Relaxed structures from a DFT study of the reaction OH* + EtSH → SEt* + H2O (surface group's replacement) on hydroxylated hexagonal La2O3(0001), with 10.0 OH per nm²

They can include metastable forms and reference structures, such as a clean host or a free molecule. Learned potentials proposed many of the starting structures, and made any amorphous part.

A slab (C2H18La36O60S), relaxed in r2SCAN+rVV10 with the first 45 atoms held:
117
Lattice="11.7859 0 0 -5.893 10.2069 0 0 0 30" pbc="T T F"
O 1.963 1.134 6
O 5.891 1.134 6
O 9.82 1.134 6
O -0.001 4.536 6
O 3.927 4.536 6
O 7.856 4.536 6
O -1.966 7.938 6
O 1.963 7.938 6
O 5.891 7.938 6
La -0.001 2.267 6.603
La 3.928 2.267 6.603
La 7.856 2.267 6.603
La -1.965 5.67 6.603
La 1.963 5.67 6.603
La 5.892 5.67 6.603
La -3.93 9.072 6.603
La -0.001 9.072 6.603
La 3.928 9.072 6.603
O 3.926 0 8.106
O 7.855 0 8.106
O 11.784 0 8.106
O 1.962 3.402 8.106
O 5.891 3.402 8.106
O 9.82 3.402 8.106
O -0.002 6.805 8.106
O 3.926 6.805 8.106
O 7.855 6.805 8.106
La 1.96 1.131 9.585
La 5.888 1.131 9.585
La 9.817 1.131 9.585
La -0.005 4.533 9.585
La 3.924 4.533 9.585
La 7.853 4.533 9.585
La -1.969 7.936 9.585
La 1.96 7.936 9.585
La 5.888 7.936 9.585
O -0.004 2.265 10.241
O 3.924 2.265 10.241
O 7.853 2.265 10.241
O -1.968 5.668 10.241
O 1.96 5.668 10.241
O 5.889 5.668 10.241
O -3.933 9.07 10.241
O -0.004 9.07 10.241
O 3.924 9.07 10.241
O 5.88 1.05 12.013
O 1.89 1.158 12.04
O 9.893 1.181 12.043
O 5.884 7.932 11.964
O 3.971 4.572 12.108
O 7.781 4.576 12.083
O -1.915 7.877 12.12
O 1.941 7.905 12.133
O -0.002 4.558 12.249
La 3.905 2.214 12.676
La 7.854 2.221 12.682
La 5.886 5.781 12.738
La -3.961 9.073 12.744
La -0.002 9.073 12.656
La 3.989 9.115 12.744
La 0.001 2.25 12.803
La -2.061 5.631 12.75
La 2.039 5.642 12.753
O 5.853 2.794 14.202
O 6.04 9.87 14.238
O 2.479 3.176 14.32
O 9.176 3.261 14.342
O -4.048 7.123 14.304
O 4.04 7.294 14.32
O 3.634 0.127 14.399
O 8.144 0.258 14.39
H 5.87 3.658 14.687
O 0.048 8.674 14.989
O 1.73 5.794 15.147
O -1.656 5.856 15.127
O 5.83 5.194 15.267
O -0.109 2.365 15.354
La 5.897 0.782 15.746
La 1.917 1.279 15.693
La 5.894 7.825 15.745
La 8.064 4.736 15.798
La 9.613 1.43 15.868
La 3.665 4.569 15.87
La -1.993 8.021 15.916
La 2.106 7.996 15.879
La -0.006 4.635 16.2
O 4.125 2.224 16.681
O 7.36 2.534 16.754
O 4.363 9.459 16.789
O -4.087 9.384 16.877
O 3.889 6.621 17.233
O -3.844 6.657 17.323
O 0.075 6.899 17.283
O -1.933 3.633 17.392
O 1.84 3.571 17.418
O 1.723 9.944 17.371
O -1.095 9.651 17.55
H 4.124 2.168 17.644
H 3.824 9.414 17.589
H 7.512 2.229 17.656
H -4.071 8.916 17.716
H 5.788 4.221 18.025
H 1.003 9.822 18.006
H -0.037 7.419 18.085
H -1.771 10.113 18.053
H 3.83 6.797 18.175
H 2.014 3.359 18.338
H 9.572 3.593 18.309
H -3.74 6.553 18.272
H 4.301 4.492 18.941
C 5.365 4.267 19.033
H 5.969 6.291 19.409
S 5.56 2.559 19.642
C 6.075 5.308 19.874
H 7.139 5.076 19.96
H 5.053 2.77 20.869
H 5.659 5.354 20.882

A slab (C2H18La36O60S), relaxed in r2SCAN+rVV10 with the first 45 atoms held:
117
Lattice="11.7859 0 0 -5.893 10.2069 0 0 0 30" pbc="T T F"
O 1.963 1.134 6
O 5.891 1.134 6
O 9.82 1.134 6
O -0.001 4.536 6
O 3.927 4.536 6
O 7.856 4.536 6
O -1.966 7.938 6
O 1.963 7.938 6
O 5.891 7.938 6
La -0.001 2.267 6.603
La 3.928 2.267 6.603
La 7.856 2.267 6.603
La -1.965 5.67 6.603
La 1.963 5.67 6.603
La 5.892 5.67 6.603
La -3.93 9.072 6.603
La -0.001 9.072 6.603
La 3.928 9.072 6.603
O 3.926 0 8.106
O 7.855 0 8.106
O 11.784 0 8.106
O 1.962 3.402 8.106
O 5.891 3.402 8.106
O 9.82 3.402 8.106
O -0.002 6.805 8.106
O 3.926 6.805 8.106
O 7.855 6.805 8.106
La 1.96 1.131 9.585
La 5.888 1.131 9.585
La 9.817 1.131 9.585
La -0.005 4.533 9.585
La 3.924 4.533 9.585
La 7.853 4.533 9.585
La -1.969 7.936 9.585
La 1.96 7.936 9.585
La 5.888 7.936 9.585
O -0.004 2.265 10.241
O 3.924 2.265 10.241
O 7.853 2.265 10.241
O -1.968 5.668 10.241
O 1.96 5.668 10.241
O 5.889 5.668 10.241
O -3.933 9.07 10.241
O -0.004 9.07 10.241
O 3.924 9.07 10.241
O 5.878 1.045 12.011
O 1.894 1.162 12.039
O 9.891 1.179 12.048
O 5.882 7.943 11.96
O 3.973 4.567 12.109
O 7.776 4.567 12.079
O -1.909 7.876 12.119
O 1.947 7.906 12.135
O -0.004 4.563 12.263
La 3.907 2.214 12.676
La 7.849 2.219 12.688
La 5.889 5.79 12.739
La -3.957 9.071 12.74
La 0.001 9.07 12.663
La 3.991 9.113 12.747
La 0 2.252 12.794
La -2.076 5.632 12.756
La 2.043 5.641 12.752
O 5.841 2.754 14.224
O 2.475 3.176 14.323
O 9.164 3.256 14.35
O -4.047 7.123 14.266
O 4.052 7.303 14.322
O 6.077 9.874 14.26
O 3.631 0.111 14.419
O 8.142 0.243 14.406
H 5.873 3.638 14.673
O 0.047 8.663 14.999
O 1.748 5.795 15.144
O -1.671 5.854 15.131
O 5.832 5.174 15.22
O -0.117 2.365 15.333
La 1.898 1.262 15.674
La 5.898 0.764 15.772
La 8.049 4.721 15.827
La 5.919 7.815 15.758
La 9.614 1.425 15.873
La 3.682 4.553 15.869
La -2.006 8.009 15.916
La 2.124 7.993 15.88
La -0.001 4.622 16.153
O 4.124 2.2 16.726
O 7.39 2.501 16.748
O 4.364 9.449 16.78
O -4.067 9.4 16.921
O 3.901 6.602 17.221
O 7.862 6.623 17.258
O 0.038 6.881 17.281
O -1.898 3.625 17.398
O 1.85 3.558 17.414
O 1.691 9.906 17.392
H 3.882 9.374 17.612
O -1.123 9.642 17.608
H 7.486 2.241 17.67
H 3.925 2.278 17.664
H -4.066 9.076 17.828
H -1.861 10.191 17.891
H 0.982 9.778 18.037
H 0.019 7.371 18.108
H 3.929 6.698 18.176
H -3.839 6.914 18.175
H 9.597 3.608 18.313
H 1.856 3.512 18.373
H -1.821 5.938 18.959
H -1.754 8.51 19.189
C -1.896 6.231 20.007
S -2.598 7.917 20.083
H 0.196 6.729 20.247
H -2.653 5.599 20.478
H -0.209 5.059 20.651
C -0.56 6.094 20.712
H -0.636 6.374 21.763

A slab (C2H18La36O60S), relaxed in r2SCAN+rVV10 with the first 45 atoms held:
117
Lattice="11.7859 0 0 -5.893 10.2069 0 0 0 30" pbc="T T F"
O 1.963 1.134 6
O 5.891 1.134 6
O 9.82 1.134 6
O -0.001 4.536 6
O 3.927 4.536 6
O 7.856 4.536 6
O -1.966 7.938 6
O 1.963 7.938 6
O 5.891 7.938 6
La -0.001 2.267 6.603
La 3.928 2.267 6.603
La 7.856 2.267 6.603
La -1.965 5.67 6.603
La 1.963 5.67 6.603
La 5.892 5.67 6.603
La -3.93 9.072 6.603
La -0.001 9.072 6.603
La 3.928 9.072 6.603
O 3.926 0 8.106
O 7.855 0 8.106
O 11.784 0 8.106
O 1.962 3.402 8.106
O 5.891 3.402 8.106
O 9.82 3.402 8.106
O -0.002 6.805 8.106
O 3.926 6.805 8.106
O 7.855 6.805 8.106
La 1.96 1.131 9.585
La 5.888 1.131 9.585
La 9.817 1.131 9.585
La -0.005 4.533 9.585
La 3.924 4.533 9.585
La 7.853 4.533 9.585
La -1.969 7.936 9.585
La 1.96 7.936 9.585
La 5.888 7.936 9.585
O -0.004 2.265 10.241
O 3.924 2.265 10.241
O 7.853 2.265 10.241
O -1.968 5.668 10.241
O 1.96 5.668 10.241
O 5.889 5.668 10.241
O -3.933 9.07 10.241
O -0.004 9.07 10.241
O 3.924 9.07 10.241
O 5.877 1.047 12.013
O 1.892 1.158 12.04
O 9.892 1.176 12.048
O 5.881 7.94 11.963
O 3.97 4.57 12.11
O 7.774 4.568 12.075
O -1.905 7.877 12.116
O 1.949 7.909 12.13
O -0.003 4.562 12.261
La 3.904 2.215 12.676
La 7.852 2.221 12.688
La 5.889 5.787 12.74
La -3.951 9.065 12.74
La 0.003 9.072 12.664
La -0.001 2.253 12.793
La -2.076 5.632 12.751
La 2.04 5.644 12.752
La 3.989 9.111 12.75
O 5.839 2.772 14.211
O 2.457 3.176 14.32
O 9.165 3.265 14.349
O -4.041 7.113 14.272
O 4.049 7.322 14.34
O -5.685 9.851 14.273
O 3.645 0.113 14.41
O 8.135 0.261 14.406
H 5.869 3.65 14.674
O 0.058 8.652 15.003
O 1.751 5.8 15.143
O -1.657 5.863 15.114
O 5.824 5.187 15.226
O -0.132 2.337 15.326
La 1.89 1.255 15.667
La 5.899 0.775 15.753
La 8.048 4.736 15.818
La 5.923 7.824 15.761
La 9.591 1.433 15.894
La 3.676 4.554 15.871
La -1.985 8 15.918
La 2.121 7.989 15.91
La -0.003 4.605 16.127
O 4.121 2.212 16.704
O 7.362 2.528 16.738
O 4.373 9.458 16.787
O -4.037 9.413 16.937
O 3.894 6.598 17.239
O 7.888 6.641 17.266
O 0.041 6.869 17.28
O 1.83 3.55 17.402
O -1.911 3.629 17.379
O 1.694 9.943 17.379
H 3.908 9.377 17.629
O -1.147 9.711 17.595
H 3.987 2.246 17.656
H 7.467 2.287 17.664
H -4.021 9.015 17.814
H -1.962 10.197 17.76
H 1.011 9.808 18.048
H 3.919 6.67 18.196
H -3.747 6.814 18.204
H 0.022 7.066 18.222
H -2.141 3.709 18.308
H 1.864 3.462 18.358
H -1.527 8.61 18.941
H 3.479 0.623 19.814
S -2.102 7.799 19.911
H -4.011 10.112 20.08
C 2.832 0.152 20.558
C -2.392 9.123 21.134
H 2.639 0.884 21.346
H -1.438 9.38 21.596
H -3.016 8.668 21.905

A slab (C2H18La36O60S), relaxed in r2SCAN+rVV10 with the first 45 atoms held:
117
Lattice="11.7859 0 0 -5.893 10.2069 0 0 0 30" pbc="T T F"
O 1.963 1.134 6
O 5.892 1.134 6
O 9.82 1.134 6
O -0.001 4.536 6
O 3.927 4.536 6
O 7.856 4.536 6
O -1.966 7.938 6
O 1.963 7.938 6
O 5.892 7.938 6
La -0.001 2.267 6.603
La 3.928 2.267 6.603
La 7.856 2.267 6.603
La -1.965 5.67 6.603
La 1.963 5.67 6.603
La 5.892 5.67 6.603
La -3.93 9.072 6.603
La -0.001 9.072 6.603
La 3.928 9.072 6.603
O 3.926 0 8.106
O 7.855 0 8.106
O 11.784 0 8.106
O 1.962 3.402 8.106
O 5.891 3.402 8.106
O 9.82 3.402 8.106
O -0.002 6.805 8.106
O 3.926 6.805 8.106
O 7.855 6.805 8.106
La 1.96 1.131 9.585
La 5.888 1.131 9.585
La 9.817 1.131 9.585
La -0.005 4.533 9.585
La 3.924 4.533 9.585
La 7.853 4.533 9.585
La -1.969 7.936 9.585
La 1.96 7.936 9.585
La 5.888 7.936 9.585
O -0.004 2.265 10.241
O 3.924 2.265 10.241
O 7.853 2.265 10.241
O -1.968 5.668 10.241
O 1.96 5.668 10.241
O 5.889 5.668 10.241
O -3.933 9.07 10.241
O -0.004 9.07 10.241
O 3.924 9.07 10.241
O 5.884 1.045 12.026
O 1.893 1.162 12.039
O 9.885 1.17 12.047
O 5.884 7.935 11.958
O 3.977 4.57 12.091
O 7.779 4.575 12.074
O -1.917 7.886 12.121
O 1.937 7.909 12.145
O 0 4.556 12.252
La 3.904 2.221 12.667
La 7.865 2.23 12.689
La 2.045 5.636 12.742
La 5.888 5.781 12.731
La -3.969 9.079 12.747
La -0.007 9.067 12.662
La -0.006 2.242 12.808
La -2.063 5.627 12.753
La 3.999 9.11 12.751
O 5.852 2.82 14.193
O 6.013 9.868 14.208
O 2.501 3.191 14.322
O 9.222 3.29 14.306
O -4.052 7.157 14.299
O 4.044 7.263 14.306
O 3.672 0.184 14.423
O 8.094 0.296 14.463
H 5.877 3.694 14.67
O 0.038 8.703 15.031
O 1.737 5.81 15.12
O -1.663 5.896 15.111
O 5.849 5.199 15.244
O -0.066 2.357 15.341
La 5.881 0.826 15.674
La 1.957 1.321 15.727
La 5.899 7.811 15.737
La 8.077 4.721 15.819
La 9.67 1.454 15.899
La 3.689 4.591 15.864
La -2.002 8.018 15.947
La 2.106 7.957 15.874
La -0.014 4.634 16.158
O 4.183 2.273 16.712
O 7.417 2.438 16.727
O 4.149 9.339 16.655
O -4.129 9.409 16.868
O -1.955 3.804 17.328
O 3.875 6.563 17.255
O 7.906 6.698 17.289
O 0.057 6.884 17.257
O 1.841 3.537 17.374
H 4.009 9.486 17.604
O -1.116 9.701 17.596
H 4.113 2.283 17.671
H 7.663 2.358 17.659
H -4.117 8.937 17.707
O 1.38 9.638 17.694
H 0.417 9.634 18
H -0.127 1.031 18.074
H 9.666 3.288 18.138
H 7.979 6.493 18.226
H 3.855 6.764 18.194
H 0.043 7.183 18.17
H -1.763 10.141 18.152
H 1.915 3.48 18.33
H 1.996 10.087 18.319
C -0.528 1.007 19.099
S 9.436 1.193 19.074
H 5.486 9.055 19.242
H -0.118 1.882 19.61
H -4.86 9.902 19.836
C 5.832 9.941 19.783
H 5.434 9.884 20.797

A slab (C2H16La36O59S), relaxed in r2SCAN+rVV10 with the first 45 atoms held:
114
Lattice="11.7859 0 0 -5.893 10.2069 0 0 0 30" pbc="T T F"
O 1.963 1.134 6
O 5.891 1.134 6
O 9.82 1.134 6
O -0.001 4.536 6
O 3.927 4.536 6
O 7.856 4.536 6
O -1.966 7.938 6
O 1.963 7.938 6
O 5.891 7.938 6
La -0.001 2.267 6.603
La 3.928 2.267 6.603
La 7.856 2.267 6.603
La -1.965 5.67 6.603
La 1.963 5.67 6.603
La 5.892 5.67 6.603
La -3.93 9.072 6.603
La -0.001 9.072 6.603
La 3.928 9.072 6.603
O 3.926 0 8.106
O 7.855 0 8.106
O 11.784 0 8.106
O 1.962 3.402 8.106
O 5.891 3.402 8.106
O 9.82 3.402 8.106
O -0.002 6.805 8.106
O 3.926 6.805 8.106
O 7.855 6.805 8.106
La 1.96 1.131 9.585
La 5.888 1.131 9.585
La 9.817 1.131 9.585
La -0.005 4.533 9.585
La 3.924 4.533 9.585
La 7.853 4.533 9.585
La -1.969 7.936 9.585
La 1.96 7.936 9.585
La 5.888 7.936 9.585
O -0.004 2.265 10.241
O 3.924 2.265 10.241
O 7.853 2.265 10.241
O -1.968 5.668 10.241
O 1.96 5.668 10.241
O 5.889 5.668 10.241
O -3.933 9.07 10.241
O -0.004 9.07 10.241
O 3.924 9.07 10.241
O 5.881 1.046 12.014
O 1.896 1.164 12.04
O 9.887 1.176 12.037
O 5.886 7.929 11.96
O 3.976 4.57 12.099
O 7.783 4.578 12.08
O -1.912 7.886 12.13
O 1.929 7.904 12.136
O -0.003 4.557 12.253
La 3.908 2.217 12.675
La 7.861 2.223 12.679
La -2.059 5.631 12.744
La 5.886 5.78 12.728
La -3.973 9.085 12.746
La 0 9.076 12.669
La -0.007 2.237 12.809
La 2.04 5.639 12.751
La 3.99 9.112 12.75
O 5.87 2.79 14.197
O 5.991 9.878 14.187
O 2.49 3.203 14.317
O 9.201 3.26 14.334
O -4.028 7.158 14.311
O 4.021 7.279 14.324
O 3.645 0.163 14.428
O 8.118 0.268 14.39
H 5.873 3.661 14.672
O 0.018 8.715 15.047
O 1.71 5.817 15.135
O -1.668 5.869 15.119
O 5.839 5.2 15.224
O -0.089 2.355 15.346
La 5.915 0.817 15.735
La 1.951 1.33 15.724
La 5.891 7.813 15.745
La 8.058 4.722 15.802
La 9.625 1.417 15.868
La 3.675 4.606 15.855
La -2.043 7.998 15.896
La 2.088 7.997 15.904
La -0.011 4.629 16.17
O 4.188 2.292 16.673
O 7.386 2.539 16.724
O -4.117 9.353 16.765
O 4.401 9.459 16.782
O 3.872 6.621 17.241
O 7.927 6.622 17.296
O 0.079 6.894 17.273
O 1.769 9.995 17.332
O 1.838 3.542 17.379
O -1.913 3.617 17.38
H 4.149 2.17 17.626
H 7.502 2.273 17.643
H 3.883 9.395 17.593
H -4.014 9.073 17.679
H 1.199 9.962 18.114
H -3.749 6.669 18.25
H 3.859 6.708 18.198
H -0.067 7.263 18.151
H 2.02 3.437 18.316
H 9.619 3.629 18.306
S -1.169 9.652 18.342
H 2.715 0.798 18.587
C 3.458 0.375 19.274
H 3.946 1.215 19.777
H -3.66 8.881 19.826
C -3.146 9.719 20.305
H 2.007 0.092 20.864
H -2.427 9.297 21.009

A slab (C2H16La36O59S), relaxed in r2SCAN+rVV10 with the first 45 atoms held:
114
Lattice="11.7859 0 0 -5.893 10.2069 0 0 0 30" pbc="T T F"
O 1.963 1.134 6
O 5.891 1.134 6
O 9.82 1.134 6
O -0.001 4.536 6
O 3.927 4.536 6
O 7.856 4.536 6
O -1.966 7.938 6
O 1.963 7.938 6
O 5.891 7.938 6
La -0.001 2.267 6.603
La 3.928 2.267 6.603
La 7.856 2.267 6.603
La -1.965 5.67 6.603
La 1.963 5.67 6.603
La 5.892 5.67 6.603
La -3.93 9.072 6.603
La -0.001 9.072 6.603
La 3.928 9.072 6.603
O 3.926 0 8.106
O 7.855 0 8.106
O 11.784 0 8.106
O 1.962 3.402 8.106
O 5.891 3.402 8.106
O 9.82 3.402 8.106
O -0.002 6.805 8.106
O 3.926 6.805 8.106
O 7.855 6.805 8.106
La 1.96 1.131 9.585
La 5.888 1.131 9.585
La 9.817 1.131 9.585
La -0.005 4.533 9.585
La 3.924 4.533 9.585
La 7.853 4.533 9.585
La -1.969 7.936 9.585
La 1.96 7.936 9.585
La 5.888 7.936 9.585
O -0.004 2.265 10.241
O 3.924 2.265 10.241
O 7.853 2.265 10.241
O -1.968 5.668 10.241
O 1.96 5.668 10.241
O 5.889 5.668 10.241
O -3.933 9.07 10.241
O -0.004 9.07 10.241
O 3.924 9.07 10.241
O 5.888 1.043 12.02
O 1.899 1.171 12.047
O 9.882 1.169 12.037
O 5.895 7.93 11.96
O 3.995 4.571 12.08
O 7.801 4.579 12.083
O -1.941 7.901 12.137
O 1.909 7.884 12.124
O -0.012 4.565 12.26
La 3.919 2.228 12.68
La 7.867 2.226 12.663
La 5.89 5.779 12.732
La -0.004 9.065 12.664
La 3.966 9.086 12.741
La -0.001 2.242 12.795
La -2.062 5.638 12.765
La 2.052 5.631 12.753
La -4.001 9.103 12.755
O 5.926 2.807 14.182
O 5.784 9.885 14.185
O 9.253 3.232 14.316
O 2.559 3.266 14.316
O 4.029 7.159 14.289
O -4.03 7.265 14.321
O 8.102 0.181 14.389
O 3.664 0.255 14.469
H 5.9 3.674 14.665
O -0.058 8.678 15.029
O 1.651 5.866 15.126
O 5.919 5.197 15.239
O -1.746 5.824 15.175
O 0.047 2.378 15.315
La 5.913 0.812 15.688
La 9.801 1.341 15.708
La 5.869 7.807 15.748
La 2.1 1.439 15.838
La 3.706 4.712 15.82
La 8.076 4.587 15.899
La -2.108 7.967 15.914
La 2.025 8.024 15.91
La -0.004 4.632 16.174
O 7.595 2.309 16.72
O 4.359 2.479 16.656
O -4.245 9.388 16.67
O 4.212 9.406 16.806
O 3.85 6.644 17.268
O 7.873 6.59 17.263
O 0.006 6.919 17.298
O -1.811 3.533 17.38
O 1.897 3.608 17.365
O 1.398 9.858 17.448
H 7.641 1.803 17.542
H 4.254 2.176 17.569
H -4.022 9.337 17.611
H 3.838 9.317 17.688
H 0.673 9.526 17.992
H 3.877 6.747 18.222
H -3.851 6.796 18.2
H -0.1 7.123 18.231
H 9.627 3.35 18.255
H 2.153 3.503 18.284
S -1.879 9.948 18.293
H 6.096 1.721 19.2
H -0.016 9.492 19.796
C -0.882 10.16 19.816
C 5.465 1.386 20.027
H 4.604 2.056 20.088
H -1.508 9.835 20.65
H 6.039 1.485 20.954

A slab (C2H16La36O59S), relaxed in r2SCAN+rVV10 with the first 45 atoms held:
114
Lattice="11.7859 0 0 -5.893 10.2069 0 0 0 30" pbc="T T F"
O 1.963 1.134 6
O 5.892 1.134 6
O 9.82 1.134 6
O -0.001 4.536 6
O 3.927 4.536 6
O 7.856 4.536 6
O -1.966 7.938 6
O 1.963 7.938 6
O 5.892 7.938 6
La -0.001 2.267 6.603
La 3.928 2.267 6.603
La 7.856 2.267 6.603
La -1.965 5.67 6.603
La 1.963 5.67 6.603
La 5.892 5.67 6.603
La -3.93 9.072 6.603
La -0.001 9.072 6.603
La 3.928 9.072 6.603
O 3.926 0 8.106
O 7.855 0 8.106
O 11.784 0 8.106
O 1.962 3.402 8.106
O 5.891 3.402 8.106
O 9.82 3.402 8.106
O -0.002 6.805 8.106
O 3.926 6.805 8.106
O 7.855 6.805 8.106
La 1.96 1.131 9.585
La 5.888 1.131 9.585
La 9.817 1.131 9.585
La -0.005 4.533 9.585
La 3.924 4.533 9.585
La 7.853 4.533 9.585
La -1.969 7.936 9.585
La 1.96 7.936 9.585
La 5.888 7.936 9.585
O -0.004 2.265 10.241
O 3.924 2.265 10.241
O 7.853 2.265 10.241
O -1.968 5.668 10.241
O 1.96 5.668 10.241
O 5.889 5.668 10.241
O -3.933 9.07 10.241
O -0.004 9.07 10.241
O 3.924 9.07 10.241
O 5.879 1.045 12.013
O 1.896 1.164 12.039
O 9.888 1.176 12.038
O 5.886 7.93 11.961
O 3.977 4.57 12.099
O 7.783 4.577 12.079
O -1.91 7.885 12.13
O 1.93 7.905 12.137
O -0.004 4.558 12.251
La 3.906 2.217 12.674
La 7.86 2.222 12.678
La -2.059 5.631 12.744
La 2.039 5.639 12.749
La 5.886 5.78 12.728
La -3.971 9.084 12.745
La 0.001 9.076 12.67
La -0.005 2.239 12.808
La 3.991 9.112 12.751
O 5.869 2.785 14.196
O 6 9.882 14.19
O 2.481 3.205 14.31
O 9.195 3.257 14.336
O -4.026 7.157 14.311
O 4.023 7.278 14.323
O 3.642 0.157 14.423
O 8.116 0.267 14.389
H 5.872 3.657 14.671
O 0.016 8.714 15.049
O 1.709 5.818 15.135
O -1.668 5.866 15.121
O 5.838 5.198 15.223
O -0.094 2.358 15.349
La 5.914 0.814 15.736
La 1.944 1.323 15.714
La 5.895 7.813 15.748
La 3.673 4.608 15.85
La 8.056 4.719 15.803
La 9.622 1.419 15.87
La -2.045 7.994 15.896
La 2.089 7.998 15.904
La -0.01 4.628 16.174
O 4.178 2.284 16.652
O 7.378 2.54 16.732
O -4.12 9.354 16.773
O 4.398 9.458 16.779
O 3.88 6.621 17.238
O 7.923 6.617 17.294
O 0.081 6.895 17.274
O 1.771 9.997 17.333
O 1.846 3.546 17.383
O -1.915 3.615 17.381
H 4.127 2.198 17.608
H 7.498 2.267 17.648
H 3.877 9.397 17.588
H -3.991 9.106 17.693
H 1.196 9.963 18.111
H -3.761 6.688 18.246
H 3.88 6.72 18.193
H -0.063 7.262 18.153
H 2.018 3.45 18.323
H 9.611 3.631 18.305
S -1.171 9.639 18.347
H 2.784 0.887 18.594
C 3.503 0.422 19.28
H 4.756 2.181 19.551
H -2.971 9.952 19.913
C 4.158 1.486 20.149
H 3.409 2.063 20.702
H 4.836 1.024 20.867

A slab (C2H16La36O59S), relaxed in r2SCAN+rVV10 with the first 45 atoms held:
114
Lattice="11.7859 0 0 -5.893 10.2069 0 0 0 30" pbc="T T F"
O 1.963 1.134 6
O 5.892 1.134 6
O 9.82 1.134 6
O -0.001 4.536 6
O 3.927 4.536 6
O 7.856 4.536 6
O -1.966 7.938 6
O 1.963 7.938 6
O 5.892 7.938 6
La -0.001 2.267 6.603
La 3.928 2.267 6.603
La 7.856 2.267 6.603
La -1.965 5.67 6.603
La 1.963 5.67 6.603
La 5.892 5.67 6.603
La -3.93 9.072 6.603
La -0.001 9.072 6.603
La 3.928 9.072 6.603
O 3.926 0 8.106
O 7.855 0 8.106
O 11.784 0 8.106
O 1.962 3.402 8.106
O 5.891 3.402 8.106
O 9.82 3.402 8.106
O -0.002 6.805 8.106
O 3.926 6.805 8.106
O 7.855 6.805 8.106
La 1.96 1.131 9.585
La 5.888 1.131 9.585
La 9.817 1.131 9.585
La -0.005 4.533 9.585
La 3.924 4.533 9.585
La 7.853 4.533 9.585
La -1.969 7.936 9.585
La 1.96 7.936 9.585
La 5.888 7.936 9.585
O -0.004 2.265 10.241
O 3.924 2.265 10.241
O 7.853 2.265 10.241
O -1.968 5.668 10.241
O 1.96 5.668 10.241
O 5.889 5.668 10.241
O -3.933 9.07 10.241
O -0.004 9.07 10.241
O 3.924 9.07 10.241
O 5.889 1.044 12.021
O 1.899 1.171 12.047
O 9.883 1.167 12.037
O 5.896 7.929 11.96
O 3.996 4.572 12.078
O 7.802 4.578 12.083
O -1.944 7.903 12.135
O 1.907 7.884 12.124
O -0.014 4.565 12.261
La 3.92 2.229 12.68
La 7.869 2.224 12.663
La 5.89 5.778 12.731
La -0.006 9.065 12.663
La 3.965 9.083 12.74
La -0.001 2.243 12.795
La -2.063 5.641 12.765
La 2.051 5.63 12.753
La -4.001 9.104 12.755
O 5.932 2.815 14.181
O 5.774 9.879 14.192
O 9.257 3.22 14.32
O 2.557 3.271 14.313
O 4.028 7.153 14.289
O -4.026 7.274 14.323
O 8.1 0.169 14.391
O 3.668 0.269 14.461
H 5.902 3.682 14.664
O -0.067 8.673 15.026
O 1.644 5.869 15.125
O 5.924 5.201 15.238
O -1.755 5.816 15.173
O 0.054 2.37 15.317
La 5.912 0.812 15.682
La 9.81 1.332 15.711
La 5.869 7.805 15.747
La 2.111 1.442 15.842
La 3.704 4.718 15.814
La 8.074 4.571 15.902
La -2.109 7.958 15.922
La 2.022 8.027 15.903
La -0.005 4.627 16.17
O 7.602 2.292 16.726
O 4.378 2.497 16.655
O -4.239 9.384 16.671
O 4.21 9.402 16.816
O 3.839 6.642 17.268
O 7.875 6.581 17.265
O -0.027 6.911 17.297
O -1.806 3.524 17.379
O 1.9 3.609 17.361
O 1.373 9.84 17.446
H 7.626 1.79 17.553
H 4.256 2.167 17.557
H -4.034 9.341 17.617
H 3.838 9.3 17.698
H 0.64 9.485 17.965
H 3.856 6.737 18.223
H -3.859 6.776 18.204
H -0.139 7.108 18.231
H 9.636 3.34 18.255
H 2.165 3.513 18.279
S -1.886 9.999 18.284
H 5.88 0.793 19.456
C 5.051 0.145 19.753
H 0.39 8.564 19.785
C -0.308 9.101 20.431
H 4.429 0.707 20.452
H -1.125 8.422 20.686
H 0.23 9.359 21.348
